Relaxed structures from a DFT study of these cases:
- solid C4H16B2N2 (SMILES C[N+]1(C)[BH2-][N+](C)(C)[BH2-]1); molecular crystal, 1 formula unit per primitive cell
- gaseous C4H16B2N2 (SMILES C[N+]1(C)[BH2-][N+](C)(C)[BH2-]1); 1 formula unit per primitive cell

They can include metastable forms, forms that only their symmetry keeps from distorting, and reference structures, such as a clean host or a free molecule. Many lattices were held, and may come from another functional.

The crystal (C4H16B2N2), relaxed in rev-vdW-DF2 with the lattice free:
{"group": "P-1", "cell": {"a": 5.738, "b": 5.951, "c": 6.186, "alpha": 80.49, "beta": 81.17, "gamma": 66.35}, "sites": [["B", "2i", 0.4857, 0.8657, 0.9052], ["C", "2i", 0.2279, 0.3275, 0.7717], ["C", "2i", 0.3143, 0.8329, 0.318], ["H", "2i", 0.0708, 0.3065, 0.8874], ["H", "2i", 0.1309, 0.9711, 0.2669], ["H", "2i", 0.2032, 0.3009, 0.6054], ["H", "2i", 0.223, 0.515, 0.769], ["H", "2i", 0.2833, 0.8529, 0.8872], ["H", "2i", 0.3139, 0.647, 0.3233], ["H", "2i", 0.3296, 0.2822, 0.1904], ["H", "2i", 0.3392, 0.8609, 0.4835], ["N", "2i", 0.4749, 0.1423, 0.8418]]}

A free molecule (2 B, 4 C, 16 H and 2 N atoms), relaxed in rev-vdW-DF2:
24
pbc="F F F"
H 2.036 -0.048 -0.035
H 1.035 -0.14 1.746
H -1.98 0.079 -0.465
H -0.574 0.142 -1.95
H -0.004 2.416 1.769
H -1.208 1.096 1.755
H -1.453 2.521 0.707
H -0.012 2.866 -1.22
H 1.281 1.682 -1.58
H 1.434 2.761 -0.16
H -0.149 -2.679 -1.583
H 1.202 -1.523 -1.79
H 1.297 -2.784 -0.523
H -0.129 -2.623 1.439
H -1.266 -1.255 1.601
H -1.577 -2.517 0.377
B 0.969 -0.059 0.537
B -0.803 0.07 -0.762
C -0.698 1.841 1.134
C 0.729 2.18 -0.777
C 0.623 -2.094 -1.057
C -0.792 -1.937 0.887
N 0.047 1.167 0.051
N -0.01 -1.165 -0.101
